Relaxed structures from a DFT study of the reaction Ga* + NbCl5(g) → [1 Nb in Ga's place, with 2 Cl adsorbed]* + GaCl3(g) at a top Ga atom (originally bonded to 3 O) on bare β-Ga2O3(010)

They can include metastable forms and reference structures, such as a clean host or a free molecule. Learned potentials proposed many of the starting structures, and made any amorphous part.

A slab (Cl2Ga47NbO72), relaxed in r2SCAN+rVV10 with the first 40 atoms held:
122
Lattice="11.595 0 0 -2.9132 11.8541 0 0 0 27.5" pbc="T T F"
O 1.456 0.069 6.014
O 7.253 0.069 6.014
O 1.499 3.641 6.036
O 7.296 3.641 6.036
O 4.134 3.983 6
O 9.931 3.983 6
O -1.263 7.878 6
O 4.535 7.878 6
O 1.372 8.219 6.035
O 7.17 8.219 6.035
O 1.416 11.791 6.014
O 7.213 11.791 6.014
Ga 1.415 1.8 6.404
Ga 7.213 1.8 6.404
Ga -0.049 4.481 6.366
Ga 5.748 4.481 6.366
Ga 2.92 7.38 6.366
Ga 8.718 7.38 6.366
Ga 1.456 10.06 6.404
Ga 7.253 10.06 6.404
Ga 4.34 0.983 7.488
Ga 10.137 0.983 7.488
Ga 3.006 4.064 7.471
Ga 8.803 4.064 7.471
Ga -0.135 7.796 7.471
Ga 5.663 7.796 7.471
Ga -1.469 10.877 7.488
Ga 4.329 10.877 7.488
O 0.099 5.854 7.574
O 5.896 5.854 7.574
O 2.772 6.006 7.574
O 8.57 6.006 7.574
O 0.068 2.008 7.723
O 5.866 2.008 7.723
O 2.818 2.07 7.684
O 8.616 2.07 7.684
O 0.053 9.79 7.684
O 5.85 9.79 7.684
O 2.803 9.852 7.722
O 8.6 9.852 7.722
O 4.207 4.079 9.023
O 10.001 4.096 9.035
O -1.314 7.794 9.04
O 4.328 0.025 9.137
O 1.56 3.868 9.124
O 7.378 3.883 9.096
O 4.47 7.79 9.082
O 1.312 7.984 9.134
O 7.092 7.992 9.146
O -1.416 11.83 9.115
O 4.381 11.822 9.13
O 7.174 11.851 9.094
Ga 7.133 1.885 9.172
Ga 0.033 4.928 9.193
Ga 5.821 4.922 9.171
Ga 2.857 6.924 9.207
Ga 8.652 6.975 9.183
Ga 1.548 9.97 9.248
Ga 7.333 9.95 9.228
Ga 1.342 1.879 9.277
Ga 3.023 3.969 10.5
Ga 8.829 4.109 10.498
Ga -0.152 7.833 10.535
O 2.799 2.058 10.579
O 8.616 2.064 10.566
Ga 5.624 7.834 10.61
Ga 4.358 10.781 10.65
Ga 4.317 1.03 10.698
Ga 10.137 0.956 10.65
O 5.937 1.924 10.689
O 0.045 5.934 10.703
O 2.836 5.884 10.708
O 5.83 5.935 10.674
O 8.589 5.992 10.706
O 0.126 9.798 10.682
O 5.898 9.765 10.683
O 8.6 9.951 10.675
Ga -1.398 10.883 10.681
O 0.132 1.819 10.771
O 2.741 9.965 10.758
Ga 7.324 2.004 11.974
O 4.217 3.844 12.023
O 7.293 3.901 11.988
O 10.005 3.975 12.026
O -1.398 7.886 12.047
O 1.425 7.971 12.133
O 7.199 0.092 12.178
O 1.365 3.784 12.188
Ga 5.713 4.888 12.202
O 4.488 7.817 12.188
O 6.982 11.766 12.164
O 4.268 0.037 12.31
Ga -0.061 4.975 12.319
Ga 2.91 6.852 12.324
O 7.123 8.048 12.327
Ga 1.564 9.923 12.306
Ga 7.588 9.946 12.253
O -1.372 11.83 12.298
Ga 8.655 6.906 12.355
Ga 0.988 1.863 12.526
Ga 2.87 4.061 13.339
Ga 8.678 4.097 13.351
Ga -0.052 7.729 13.361
O 8.377 2.25 13.582
Ga 5.717 7.465 13.596
O 0.102 9.55 13.647
O 2.666 2.278 13.745
O 2.98 10.001 13.692
Ga -1.415 10.621 13.737
Ga 9.763 0.903 13.779
O 5.857 5.7 13.761
O 2.899 5.78 13.77
O 8.683 5.815 13.793
O 0.002 6.014 13.792
O 8.539 9.972 13.811
Ga 3.85 0.931 13.899
O -0.259 1.73 13.868
Nb 3.885 11.544 14.002
O 5.572 1.002 14.556
O 5.618 11.648 14.671
Cl 5.576 8.653 15.344
Cl -0.403 11.75 15.478

A slab (Cl2Ga47NbO72), relaxed in r2SCAN+rVV10 with the first 40 atoms held:
122
Lattice="11.595 0 0 -2.9132 11.8541 0 0 0 27.5" pbc="T T F"
O 1.456 0.069 6.014
O 7.253 0.069 6.014
O 1.499 3.641 6.036
O 7.296 3.641 6.036
O 4.134 3.983 6
O 9.931 3.983 6
O -1.263 7.878 6
O 4.535 7.878 6
O 1.372 8.219 6.035
O 7.17 8.219 6.035
O 1.416 11.791 6.014
O 7.213 11.791 6.014
Ga 1.415 1.8 6.404
Ga 7.213 1.8 6.404
Ga -0.049 4.481 6.366
Ga 5.748 4.481 6.366
Ga 2.92 7.38 6.366
Ga 8.718 7.38 6.366
Ga 1.456 10.06 6.404
Ga 7.253 10.06 6.404
Ga 4.34 0.983 7.488
Ga 10.137 0.983 7.488
Ga 3.006 4.064 7.471
Ga 8.803 4.064 7.471
Ga -0.135 7.796 7.471
Ga 5.663 7.796 7.471
Ga -1.469 10.877 7.488
Ga 4.329 10.877 7.488
O 0.099 5.854 7.574
O 5.896 5.854 7.574
O 2.772 6.006 7.574
O 8.57 6.006 7.574
O 0.068 2.008 7.723
O 5.866 2.008 7.723
O 2.818 2.07 7.684
O 8.616 2.07 7.684
O 0.053 9.79 7.684
O 5.85 9.79 7.684
O 2.803 9.852 7.722
O 8.6 9.852 7.722
O 4.223 4.081 9.01
O 10.014 4.077 9.029
O -1.319 7.79 9.038
O 4.324 0.027 9.141
O 1.558 3.864 9.124
O 7.379 3.877 9.095
O 1.306 7.987 9.135
O 7.096 7.987 9.122
O -1.412 11.848 9.108
O 4.363 11.823 9.128
O 7.167 11.845 9.087
Ga 7.129 1.886 9.171
Ga 0.032 4.933 9.195
Ga 5.835 4.938 9.174
Ga 2.879 6.956 9.18
Ga 8.642 6.972 9.185
O 4.51 7.766 9.153
Ga 7.317 9.932 9.224
Ga 1.526 9.969 9.241
Ga 1.329 1.885 9.277
Ga 3.044 3.96 10.464
Ga 8.844 4.085 10.491
Ga -0.188 7.838 10.542
Ga 10.141 0.934 10.65
O 8.617 2.047 10.562
O 2.792 2.068 10.586
Ga 4.33 10.763 10.632
Ga 4.312 1.036 10.697
O 5.931 1.93 10.696
O 0.021 5.928 10.712
O 2.765 5.861 10.653
O 5.826 5.901 10.707
O 8.593 5.952 10.687
O 0.094 9.819 10.682
O 5.861 9.761 10.681
O 8.589 9.994 10.659
Ga -1.422 10.918 10.683
O 0.126 1.829 10.785
Ga 5.687 7.813 10.768
O 2.709 9.952 10.759
Ga 7.335 1.967 11.972
O 4.195 3.879 12.007
O 7.317 3.864 11.992
O 10.017 3.929 12.033
O -1.449 7.853 12.048
O 1.321 7.993 12.087
O 7.127 8.041 12.129
O 7.168 0.068 12.169
Ga 5.755 4.844 12.207
Ga 2.767 6.886 12.175
Ga 7.548 9.885 12.224
O 6.968 11.741 12.152
O 1.533 0.006 12.31
O 4.249 0.058 12.319
O 1.35 3.815 12.278
Ga -0.106 4.988 12.331
Ga 8.562 6.894 12.335
O 4.418 7.692 12.296
Ga 1.494 9.951 12.283
Ga 0.953 1.879 12.552
Ga 2.893 4.08 13.334
Ga 8.686 4.052 13.358
Ga -0.138 7.747 13.366
O 8.376 2.197 13.594
O 0.044 9.565 13.638
O 3.052 5.876 13.731
O 2.922 9.97 13.658
Ga -1.477 10.642 13.735
Ga 9.749 0.827 13.777
O 2.691 2.317 13.802
O 8.726 5.781 13.759
O 0.119 6.042 13.785
O 8.488 9.969 13.798
Ga 3.84 0.936 13.923
O -0.28 1.682 13.898
O 5.862 5.473 13.864
Ga 4.788 6.882 14
Nb 3.852 11.492 13.985
O 5.562 0.954 14.584
O 5.597 11.521 14.635
Cl -0.445 11.756 15.478
Cl 4.816 8.196 15.662

A slab (Cl2Ga47NbO72), relaxed in r2SCAN+rVV10 with the first 40 atoms held:
122
Lattice="11.595 0 0 -2.9132 11.8541 0 0 0 27.5" pbc="T T F"
O 1.456 0.069 6.014
O 7.253 0.069 6.014
O 1.499 3.641 6.036
O 7.296 3.641 6.036
O 4.134 3.983 6
O 9.931 3.983 6
O -1.263 7.878 6
O 4.535 7.878 6
O 1.372 8.219 6.035
O 7.17 8.219 6.035
O 1.416 11.791 6.014
O 7.213 11.791 6.014
Ga 1.415 1.8 6.404
Ga 7.213 1.8 6.404
Ga -0.049 4.481 6.366
Ga 5.748 4.481 6.366
Ga 2.92 7.38 6.366
Ga 8.718 7.38 6.366
Ga 1.456 10.06 6.404
Ga 7.253 10.06 6.404
Ga 4.34 0.983 7.488
Ga 10.137 0.983 7.488
Ga 3.006 4.064 7.471
Ga 8.803 4.064 7.471
Ga -0.135 7.796 7.471
Ga 5.663 7.796 7.471
Ga -1.469 10.877 7.488
Ga 4.329 10.877 7.488
O 0.099 5.854 7.574
O 5.896 5.854 7.574
O 2.772 6.006 7.574
O 8.57 6.006 7.574
O 0.068 2.008 7.723
O 5.866 2.008 7.723
O 2.818 2.07 7.684
O 8.616 2.07 7.684
O 0.053 9.79 7.684
O 5.85 9.79 7.684
O 2.803 9.852 7.722
O 8.6 9.852 7.722
O 4.214 4.064 9.036
O 9.992 4.082 9.031
O -1.323 7.781 9.042
O 4.458 7.799 9.036
O 4.311 0.041 9.141
O 10.089 0.022 9.11
O 1.578 3.861 9.115
O 7.36 3.867 9.14
O 1.293 7.981 9.109
O 7.094 8.002 9.129
O -1.408 11.84 9.106
O 4.374 11.827 9.128
Ga 7.119 1.881 9.205
Ga 0.035 4.901 9.181
Ga 5.814 4.932 9.195
Ga 2.846 6.941 9.188
Ga 8.643 6.964 9.19
Ga 1.526 9.976 9.217
Ga 7.321 9.971 9.231
Ga 1.356 1.888 9.254
Ga 3.042 3.993 10.53
Ga 8.831 4.091 10.503
Ga -0.153 7.786 10.531
Ga 5.614 7.867 10.541
O 2.798 2.06 10.645
O 8.602 2.06 10.62
O 5.886 9.798 10.646
Ga 4.325 10.775 10.642
Ga 4.317 1.006 10.732
Ga 10.158 0.987 10.667
O 0.158 1.854 10.742
O 0.038 5.886 10.697
O 2.812 5.89 10.669
O 5.857 5.98 10.677
O 8.563 5.968 10.708
O 0.094 9.79 10.652
O 2.699 9.973 10.718
O 8.566 9.995 10.689
Ga -1.422 10.879 10.661
O 5.976 1.822 10.774
O 4.3 3.975 12.02
O 10.025 3.974 12.014
O -1.438 7.864 12.016
O 4.372 7.885 12.019
Ga 7.343 1.933 12.079
O 7.228 3.882 12.123
O 1.334 7.923 12.056
O 9.963 0 12.243
O 1.498 3.803 12.175
Ga 1.426 9.904 12.201
O 4.25 0 12.31
Ga -0.005 4.922 12.317
Ga 5.762 5.058 12.295
Ga 2.861 6.847 12.278
Ga 8.603 6.923 12.344
O 7.123 8.123 12.266
Ga 7.584 10.006 12.297
O -1.359 11.819 12.269
O 4.376 11.796 12.282
Ga 1.206 1.872 12.403
Ga 8.709 4.117 13.341
Ga -0.112 7.694 13.338
Ga 2.991 4.065 13.371
Ga 5.6 7.833 13.45
O 8.506 2.257 13.577
O 0.053 9.513 13.619
O 2.782 9.81 13.569
O 2.977 2.263 13.739
Ga -1.397 10.655 13.746
Ga 10.024 1.115 13.773
O 0 1.92 13.789
O 2.873 5.805 13.751
O 8.633 5.832 13.785
O -0.025 5.981 13.779
O 5.786 6.083 13.77
O 8.563 9.995 13.834
Ga 4.102 0.843 13.979
Nb 4.068 10.958 13.98
O 5.372 9.533 14.098
O 5.793 0.502 14.627
Cl 9.056 0.104 15.522
Cl -0.356 11.759 15.468

A slab (Cl2Ga47NbO72), relaxed in r2SCAN+rVV10 with the first 40 atoms held:
122
Lattice="11.595 0 0 -2.9132 11.8541 0 0 0 27.5" pbc="T T F"
O 1.456 0.069 6.014
O 7.253 0.069 6.014
O 1.499 3.641 6.036
O 7.296 3.641 6.036
O 4.134 3.983 6
O 9.931 3.983 6
O -1.263 7.878 6
O 4.535 7.878 6
O 1.372 8.219 6.035
O 7.17 8.219 6.035
O 1.416 11.791 6.014
O 7.213 11.791 6.014
Ga 1.415 1.8 6.404
Ga 7.213 1.8 6.404
Ga -0.049 4.481 6.366
Ga 5.748 4.481 6.366
Ga 2.92 7.38 6.366
Ga 8.718 7.38 6.366
Ga 1.456 10.06 6.404
Ga 7.253 10.06 6.404
Ga 4.34 0.983 7.488
Ga 10.137 0.983 7.488
Ga 3.006 4.064 7.471
Ga 8.803 4.064 7.471
Ga -0.135 7.796 7.471
Ga 5.663 7.796 7.471
Ga -1.469 10.877 7.488
Ga 4.329 10.877 7.488
O 0.099 5.854 7.574
O 5.896 5.854 7.574
O 2.772 6.006 7.574
O 8.57 6.006 7.574
O 0.068 2.008 7.723
O 5.866 2.008 7.723
O 2.818 2.07 7.684
O 8.616 2.07 7.684
O 0.053 9.79 7.684
O 5.85 9.79 7.684
O 2.803 9.852 7.722
O 8.6 9.852 7.722
O 4.202 4.078 9.049
O 9.989 4.077 9.046
O -1.336 7.768 9.043
O 4.461 7.799 9.028
O 4.294 0.021 9.11
O 10.088 0.013 9.095
O 1.574 3.877 9.104
O 1.287 7.981 9.107
O 7.111 7.983 9.137
O -1.411 11.85 9.105
O 4.365 11.835 9.123
Ga 1.33 1.901 9.241
O 7.348 3.871 9.162
Ga 0.026 4.91 9.182
Ga 5.81 4.939 9.208
Ga 8.645 6.918 9.21
Ga 2.843 6.954 9.175
Ga 1.539 9.965 9.224
Ga 7.341 9.96 9.245
Ga 7.108 1.887 9.264
Ga 3.015 4.037 10.531
Ga 8.831 4.016 10.528
Ga -0.165 7.803 10.524
Ga 5.62 7.878 10.516
Ga 10.112 1.028 10.602
O 0.099 9.777 10.642
O 5.907 9.79 10.622
Ga 4.353 10.783 10.635
Ga 4.294 1.008 10.658
O 0.132 1.89 10.726
O 2.767 2.075 10.656
O 8.554 2.076 10.678
O 0.019 5.902 10.697
O 2.823 5.938 10.671
O 8.576 5.911 10.737
O 5.876 5.992 10.701
O 2.719 9.972 10.729
O 8.58 10.008 10.709
Ga -1.405 10.881 10.656
O 5.921 1.843 10.775
O 4.283 4.034 12.02
O -1.422 7.863 12.019
O 4.395 7.939 12.023
O 1.512 3.894 12.09
O 10.019 3.916 12.082
O 1.37 7.961 12.091
O 10.042 0.069 12.226
Ga 1.452 9.925 12.217
O -1.366 11.842 12.246
O 1.26 11.84 12.205
O 4.498 11.785 12.226
Ga 1.352 1.918 12.308
O 7.162 3.817 12.286
Ga -0.029 4.937 12.31
Ga 5.763 5.077 12.332
Ga 2.89 6.887 12.277
Ga 8.632 6.907 12.349
O 7.208 8.163 12.291
Ga 7.01 1.884 12.359
Ga 7.661 10.057 12.355
Ga 2.956 4.148 13.348
Ga -0.094 7.708 13.343
Ga 10.191 1.466 13.424
Ga 8.674 4.105 13.404
Ga 5.674 7.886 13.396
O 2.919 2.334 13.621
O 0.06 9.522 13.614
Ga 4.196 1.046 13.741
O 8.593 2.242 13.749
O 2.721 10.044 13.732
O 0.196 2.018 13.772
O 8.64 5.833 13.8
O 2.879 5.872 13.769
O -0.025 5.989 13.775
O 5.793 6.149 13.781
Ga -1.315 10.74 13.76
O 5.996 1.227 13.867
O 5.513 9.677 13.906
O 8.627 10.107 13.9
Nb 4.182 11.009 13.971
Cl -0.006 11.839 15.363
Cl 4.48 11.647 16.181
